Relaxed structures: amorphous La62Hf38 oxide

A learned potential made each cell by melting and quenching, and DFT then relaxed it at 0 K.

A cell of the glass, with its volume free (Hf14La22O61), relaxed in r2SCAN+rVV10:
97
Lattice="11.3326 0 0 0 11.3326 0 0 0 11.3326" pbc="T T T"
Hf 10.824 9.44 0.038
O 8.7 5.359 0.142
La 2.655 6.894 0.062
La 8.547 0.513 0.316
O 4.256 4.979 0.317
O 3.564 0.179 0.394
O 7.021 2.592 0.543
O 0.471 4.732 0.631
O 10.212 7.46 0.656
La 5.146 9.701 0.802
O 7.327 8.103 0.961
O 1.153 9.901 1.199
La 4.092 2.81 1.352
Hf 10.244 5.571 1.412
O 4.384 7.579 1.585
O 1.822 1.876 1.676
La 6.107 6.104 1.703
O 9.697 9.991 1.721
O 7.004 10.754 1.907
Hf 2.421 11.268 2.086
O 9.212 1.706 2.16
Hf 7.621 2.944 2.54
O 1.965 6.963 2.466
Hf 8.037 9.205 2.643
O 5.846 3.971 2.747
O 8.788 4.547 2.663
O 3.557 9.751 2.774
O 3.896 1.148 3.133
La 0.173 8.645 3.094
O 10.682 6.408 3.179
O 3.134 3.783 3.45
O 7.433 7.375 3.467
Hf 3.411 7.869 3.537
O 1.171 0.198 3.838
O 0.345 2.987 3.86
O 5.062 6.649 3.956
La 10.246 1.254 4.167
Hf 2.185 2.14 4.178
O 7.29 2.002 4.269
La 1.193 5.203 4.272
O 9.556 9.191 4.267
O 6.976 9.748 4.432
La 8.93 5.961 4.672
O 1.724 8.469 4.657
La 5.45 0.328 4.787
La 4.844 4.515 5.014
Hf 6.081 7.934 5.173
O 4.456 9.121 5.183
O 3.01 6.077 5.403
O 3.151 1.024 5.646
O 7.179 4.689 5.814
O 1.976 3.405 5.894
Hf 8.492 9.718 5.903
O 8.926 0.298 5.95
O 10.797 5.882 6.07
O 7.934 7.631 6.115
La 2.386 10.16 6.067
O 10.194 2.475 6.444
La 7.77 2.526 6.696
O 5.631 1.614 6.774
O 5.321 6.968 6.832
O 6.735 9.886 7.141
Hf 3.127 6.247 7.428
La 2.959 2.326 7.603
O 2.652 8.224 7.574
La 11.053 4.214 7.69
O 4.2 4.421 7.651
O 9.474 9.563 7.684
O 0.795 10.45 7.727
La 7.403 6.068 7.819
La 0.029 7.872 7.975
La 10.457 0.627 8.1
O 1.383 5.81 8.249
O 3.719 11.083 8.295
O 8.79 4.119 8.442
La 4.812 8.763 8.499
O 0.883 2.246 8.847
Hf 7.815 9.914 8.888
O 8.135 0.614 8.989
O 9.501 6.809 9.03
O 6.426 3.28 9.095
La 5.534 1.095 9.158
O 4.016 6.426 9.331
O 7.037 8.017 9.268
Hf 4.854 4.58 9.702
La 2.127 10.55 9.889
O 3.911 2.773 10.028
O 0.754 8.504 10.108
O 6.21 10.444 10.111
O 6.686 5.558 10.202
Hf 8.019 3.781 10.301
O 9.012 9.355 10.447
O 3.599 8.889 10.522
O 10.992 0 10.591
O 9.583 2.582 10.7
Hf 8.406 7.297 10.659
La 0.47 2.509 11.21

A cell of the glass, with its volume free (Hf14La22O61), relaxed in r2SCAN+rVV10:
97
Lattice="11.3611 0 0 0 11.3611 0 0 0 11.3611" pbc="T T T"
La 2.371 0.398 0.017
O 8.142 1.214 0.071
O 4.02 9.85 0.305
O 5.23 5.731 0.352
O 6.377 8.174 0.497
Hf 4.133 3.927 0.577
O 2.154 4.829 0.825
Hf 0.319 3.572 1.081
La 3.57 7.609 1.083
La 9.957 0.113 1.249
O 3.599 2.037 1.226
La 10.496 7.082 1.234
O 7.855 4.721 1.422
Hf 6.965 6.552 1.565
O 0.892 0.015 1.695
O 5.985 0.518 1.788
O 10.161 2.49 2.006
O 1.474 7.454 1.994
O 10.533 9.324 2.051
La 5.801 9.659 2.111
O 4.23 4.227 2.554
O 8.347 7.687 2.611
O 1.455 3.104 2.75
O 10.713 5.085 2.669
O 5.485 7.035 2.894
O 8.187 10.705 2.9
Hf 8.884 3.934 2.993
O 3.626 9.167 2.958
Hf 3.328 2.332 3.217
La 1.353 9.77 3.187
O 7.356 2.659 3.321
La 1.9 5.395 3.387
Hf 6.856 0.795 3.714
Hf 9.323 9.092 3.679
O 2.266 0.857 4.129
O 5.03 1.692 4.211
O 7.909 5.274 4.22
La 0.12 2.035 4.423
La 5.766 4.133 4.423
O 10.86 7.847 4.437
O 10.743 10.719 4.516
O 5.815 10.47 4.598
O 9.596 3.28 4.821
O 3.331 3.694 4.819
La 4.365 8.119 4.907
O 0.712 4.329 5.213
O 2.531 6.715 5.249
La 10.198 5.626 5.335
O 7.946 0.602 5.467
O 8.612 9.329 5.574
O 2.764 9.658 5.767
La 3.667 0.467 5.962
La 0.957 8.303 6.266
Hf 9.809 10.891 6.307
O 6.142 8.33 6.364
Hf 6.82 10.201 6.363
O 10.656 1.321 6.631
O 6.226 3.42 6.573
La 2.424 4.617 6.76
La 8.409 2.658 6.87
O 8.945 4.991 7.214
La 6.95 6.324 7.213
O 0.209 6.542 7.363
O 5.282 10.939 7.421
O 2.821 2.156 7.461
O 4.536 5.747 7.607
O 10.957 9.808 7.6
O 8.305 10.925 7.772
La 4.977 2.724 8.544
O 0.812 4.202 8.544
O 8.468 7.62 8.512
La 0.476 2.001 8.706
La 9.999 6.039 9.011
O 9.424 2.302 9.052
O 6.934 1.674 9.213
O 6.672 4.935 9.24
O 5.929 7.803 9.19
La 4.364 9.694 9.362
Hf 8.599 0.384 9.595
Hf 4.946 6.058 9.592
Hf 11.233 9.65 9.569
O 1.786 10.201 9.574
O 3.684 4.371 9.91
O 4.347 0.781 10.016
O 10.734 0.23 10.101
La 1.583 5.676 10.087
O 3.352 7.286 10.072
Hf 7.645 8.448 10.203
O 0.01 7.749 10.269
O 6.722 10.477 10.289
O 9.229 9.76 10.442
La 7.983 3.608 10.665
O 0.974 2.377 11.048
Hf 6.015 0.895 11.161
O 5.783 2.94 11.217
O 10.802 4.921 11.181
O 8.471 6.868 11.198
